Relaxed structures from a DFT study of gaseous AuMe2; name: dimethylgold

They can include metastable forms and fragments. An ion may have rearranged or come apart. Learned potentials proposed many of the starting structures.

The neutral form of AuMe2 (1 Au, 2 C and 6 H atoms, doublet), relaxed in ωB97X-D3(BJ):
9
pbc="F F F"
Au 0.578 0.268 0.184
C 0.337 0.505 -1.866
H -0.558 1.095 -2.057
H 0.282 -0.474 -2.336
H 1.24 1.043 -2.175
C -0.372 -0.522 1.855
H -0.495 -1.595 1.724
H 0.316 -0.298 2.677
H -1.328 -0.021 1.994

The cation of AuMe2 (1 Au, 2 C and 6 H atoms, charge +1, singlet), relaxed in ωB97X-D3(BJ):
9
pbc="F F F"
Au 0.873 0.976 0.448
C 0.253 0.36 -1.385
H -0.81 0.575 -1.461
H 0.491 -0.695 -1.483
H 0.86 0.993 -2.038
C -0.297 -0.41 1.363
H 0.081 -1.391 1.087
H -0.126 -0.17 2.416
H -1.325 -0.238 1.055

The anion of AuMe2 (1 Au, 2 C and 6 H atoms, charge -1, singlet), relaxed in ωB97X-D3(BJ):
9
pbc="F F F"
Au 0 0 0
C 0.385 0.545 -1.994
H -0.394 1.209 -2.401
H 0.435 -0.329 -2.662
H 1.342 1.079 -2.102
C -0.385 -0.545 1.994
H -0.467 -1.636 2.118
H 0.41 -0.209 2.678
H -1.326 -0.114 2.369
